Relaxed structures from a DFT study of Mo (Im-3m); in uniaxial strain normal to (110)

They can include metastable forms, forms that only their symmetry keeps from distorting, and reference structures, such as a clean host or a free molecule. Many lattices were held, and may come from another functional.

The crystal (Mo), relaxed in r2SCAN with its uniaxial tensile strain held at 1.2% and no other strain:
{"group": "Fmmm", "cell": {"a": 3.151, "b": 4.457, "c": 4.51}, "sites": [["Mo", "4a", 0, 0, 0]]}

The crystal (Mo), relaxed in r2SCAN with its uniaxial tensile strain held at 3% and no other strain:
{"group": "Fmmm", "cell": {"a": 3.151, "b": 4.457, "c": 4.59}, "sites": [["Mo", "4a", 0, 0, 0]]}

The crystal (Mo), relaxed in r2SCAN with its uniaxial tensile strain held at 6% and no other strain:
{"group": "Fmmm", "cell": {"a": 3.151, "b": 4.457, "c": 4.724}, "sites": [["Mo", "4a", 0, 0, 0]]}

The crystal (Mo), relaxed in r2SCAN with its uniaxial tensile strain held at 9% and no other strain:
{"group": "Fmmm", "cell": {"a": 3.151, "b": 4.457, "c": 4.858}, "sites": [["Mo", "4a", 0, 0, 0]]}

The crystal (Mo), relaxed in r2SCAN with its uniaxial tensile strain held at 12% and no other strain:
{"group": "Fmmm", "cell": {"a": 3.151, "b": 4.457, "c": 4.992}, "sites": [["Mo", "4a", 0, 0, 0]]}

The crystal (Mo), relaxed in r2SCAN with its uniaxial tensile strain held at 15% and no other strain:
{"group": "Fmmm", "cell": {"a": 3.151, "b": 4.457, "c": 5.125}, "sites": [["Mo", "4a", 0, 0, 0]]}

The crystal (Mo), relaxed in r2SCAN with its uniaxial tensile strain held at 18% and no other strain:
{"group": "Fmmm", "cell": {"a": 3.151, "b": 4.457, "c": 5.259}, "sites": [["Mo", "4a", 0, 0, 0]]}

The crystal (Mo), relaxed in r2SCAN with its uniaxial tensile strain held at 21% and no other strain:
{"group": "Fmmm", "cell": {"a": 3.151, "b": 4.457, "c": 5.393}, "sites": [["Mo", "4a", 0, 0, 0]]}

The crystal (Mo), relaxed in r2SCAN with its uniaxial tensile strain held at 24% and no other strain:
{"group": "Fmmm", "cell": {"a": 3.151, "b": 4.457, "c": 5.526}, "sites": [["Mo", "4a", 0, 0, 0]]}

The crystal (Mo), relaxed in r2SCAN with its uniaxial tensile strain held at 27% and no other strain:
{"group": "Fmmm", "cell": {"a": 3.151, "b": 4.457, "c": 5.66}, "sites": [["Mo", "4a", 0, 0, 0]]}

The crystal (Mo), relaxed in r2SCAN with its uniaxial tensile strain held at 30% and no other strain:
{"group": "Fmmm", "cell": {"a": 3.151, "b": 4.457, "c": 5.794}, "sites": [["Mo", "4a", 0, 0, 0]]}

The crystal (Mo), relaxed in r2SCAN with its uniaxial tensile strain held at 33% and no other strain:
{"group": "Fmmm", "cell": {"a": 3.151, "b": 4.457, "c": 5.927}, "sites": [["Mo", "4a", 0, 0, 0]]}

The crystal (Mo), relaxed in r2SCAN with its uniaxial tensile strain held at 36% and no other strain:
{"group": "Fmmm", "cell": {"a": 3.151, "b": 4.457, "c": 6.061}, "sites": [["Mo", "4a", 0, 0, 0]]}

The crystal (Mo), relaxed in PBEsol with its uniaxial tensile strain held at 1.2% and no other strain:
{"group": "Fmmm", "cell": {"a": 3.13, "b": 4.427, "c": 4.48}, "sites": [["Mo", "4a", 0, 0, 0]]}

The crystal (Mo), relaxed in PBEsol with its uniaxial tensile strain held at 3% and no other strain:
{"group": "Fmmm", "cell": {"a": 3.13, "b": 4.427, "c": 4.56}, "sites": [["Mo", "4a", 0, 0, 0]]}

The crystal (Mo), relaxed in PBEsol with its uniaxial tensile strain held at 6% and no other strain:
{"group": "Fmmm", "cell": {"a": 3.13, "b": 4.427, "c": 4.693}, "sites": [["Mo", "4a", 0, 0, 0]]}

The crystal (Mo), relaxed in PBEsol with its uniaxial tensile strain held at 9% and no other strain:
{"group": "Fmmm", "cell": {"a": 3.13, "b": 4.427, "c": 4.826}, "sites": [["Mo", "4a", 0, 0, 0]]}

The crystal (Mo), relaxed in PBEsol with its uniaxial tensile strain held at 12% and no other strain:
{"group": "Fmmm", "cell": {"a": 3.13, "b": 4.427, "c": 4.958}, "sites": [["Mo", "4a", 0, 0, 0]]}

The crystal (Mo), relaxed in PBEsol with its uniaxial tensile strain held at 15% and no other strain:
{"group": "Fmmm", "cell": {"a": 3.13, "b": 4.427, "c": 5.091}, "sites": [["Mo", "4a", 0, 0, 0]]}

The crystal (Mo), relaxed in PBEsol with its uniaxial tensile strain held at 18% and no other strain:
{"group": "Fmmm", "cell": {"a": 3.13, "b": 4.427, "c": 5.224}, "sites": [["Mo", "4a", 0, 0, 0]]}

The crystal (Mo), relaxed in PBEsol with its uniaxial tensile strain held at 21% and no other strain:
{"group": "Fmmm", "cell": {"a": 3.13, "b": 4.427, "c": 5.357}, "sites": [["Mo", "4a", 0, 0, 0]]}

The crystal (Mo), relaxed in PBEsol with its uniaxial tensile strain held at 24% and no other strain:
{"group": "Fmmm", "cell": {"a": 3.13, "b": 4.427, "c": 5.49}, "sites": [["Mo", "4a", 0, 0, 0]]}

The crystal (Mo), relaxed in PBEsol with its uniaxial tensile strain held at 27% and no other strain:
{"group": "Fmmm", "cell": {"a": 3.13, "b": 4.427, "c": 5.622}, "sites": [["Mo", "4a", 0, 0, 0]]}

The crystal (Mo), relaxed in PBEsol with its uniaxial tensile strain held at 30% and no other strain:
{"group": "Fmmm", "cell": {"a": 3.13, "b": 4.427, "c": 5.755}, "sites": [["Mo", "4a", 0, 0, 0]]}

The crystal (Mo), relaxed in PBEsol with its uniaxial tensile strain held at 33% and no other strain:
{"group": "Fmmm", "cell": {"a": 3.13, "b": 4.427, "c": 5.888}, "sites": [["Mo", "4a", 0, 0, 0]]}

The crystal (Mo), relaxed in PBEsol with its uniaxial tensile strain held at 36% and no other strain:
{"group": "Fmmm", "cell": {"a": 3.13, "b": 4.427, "c": 6.021}, "sites": [["Mo", "4a", 0, 0, 0]]}

The crystal (Mo), relaxed in RPBE with its uniaxial tensile strain held at 1.2% and no other strain:
{"group": "Fmmm", "cell": {"a": 3.176, "b": 4.491, "c": 4.545}, "sites": [["Mo", "4a", 0, 0, 0]]}

The crystal (Mo), relaxed in RPBE with its uniaxial tensile strain held at 3% and no other strain:
{"group": "Fmmm", "cell": {"a": 3.176, "b": 4.491, "c": 4.626}, "sites": [["Mo", "4a", 0, 0, 0]]}

The crystal (Mo), relaxed in RPBE with its uniaxial tensile strain held at 6% and no other strain:
{"group": "Fmmm", "cell": {"a": 3.176, "b": 4.491, "c": 4.76}, "sites": [["Mo", "4a", 0, 0, 0]]}

The crystal (Mo), relaxed in RPBE with its uniaxial tensile strain held at 9% and no other strain:
{"group": "Fmmm", "cell": {"a": 3.176, "b": 4.491, "c": 4.895}, "sites": [["Mo", "4a", 0, 0, 0]]}

The crystal (Mo), relaxed in RPBE with its uniaxial tensile strain held at 12% and no other strain:
{"group": "Fmmm", "cell": {"a": 3.176, "b": 4.491, "c": 5.03}, "sites": [["Mo", "4a", 0, 0, 0]]}

The crystal (Mo), relaxed in RPBE with its uniaxial tensile strain held at 15% and no other strain:
{"group": "Fmmm", "cell": {"a": 3.176, "b": 4.491, "c": 5.165}, "sites": [["Mo", "4a", 0, 0, 0]]}

The crystal (Mo), relaxed in RPBE with its uniaxial tensile strain held at 18% and no other strain:
{"group": "Fmmm", "cell": {"a": 3.176, "b": 4.491, "c": 5.299}, "sites": [["Mo", "4a", 0, 0, 0]]}

The crystal (Mo), relaxed in RPBE with its uniaxial tensile strain held at 21% and no other strain:
{"group": "Fmmm", "cell": {"a": 3.176, "b": 4.491, "c": 5.434}, "sites": [["Mo", "4a", 0, 0, 0]]}

The crystal (Mo), relaxed in RPBE with its uniaxial tensile strain held at 24% and no other strain:
{"group": "Fmmm", "cell": {"a": 3.176, "b": 4.491, "c": 5.569}, "sites": [["Mo", "4a", 0, 0, 0]]}

The crystal (Mo), relaxed in RPBE with its uniaxial tensile strain held at 27% and no other strain:
{"group": "Fmmm", "cell": {"a": 3.176, "b": 4.491, "c": 5.703}, "sites": [["Mo", "4a", 0, 0, 0]]}

The crystal (Mo), relaxed in RPBE with its uniaxial tensile strain held at 30% and no other strain:
{"group": "Fmmm", "cell": {"a": 3.176, "b": 4.491, "c": 5.838}, "sites": [["Mo", "4a", 0, 0, 0]]}

The crystal (Mo), relaxed in RPBE with its uniaxial tensile strain held at 33% and no other strain:
{"group": "Fmmm", "cell": {"a": 3.176, "b": 4.491, "c": 5.973}, "sites": [["Mo", "4a", 0, 0, 0]]}

The crystal (Mo), relaxed in RPBE with its uniaxial tensile strain held at 36% and no other strain:
{"group": "Fmmm", "cell": {"a": 3.176, "b": 4.491, "c": 6.108}, "sites": [["Mo", "4a", 0, 0, 0]]}
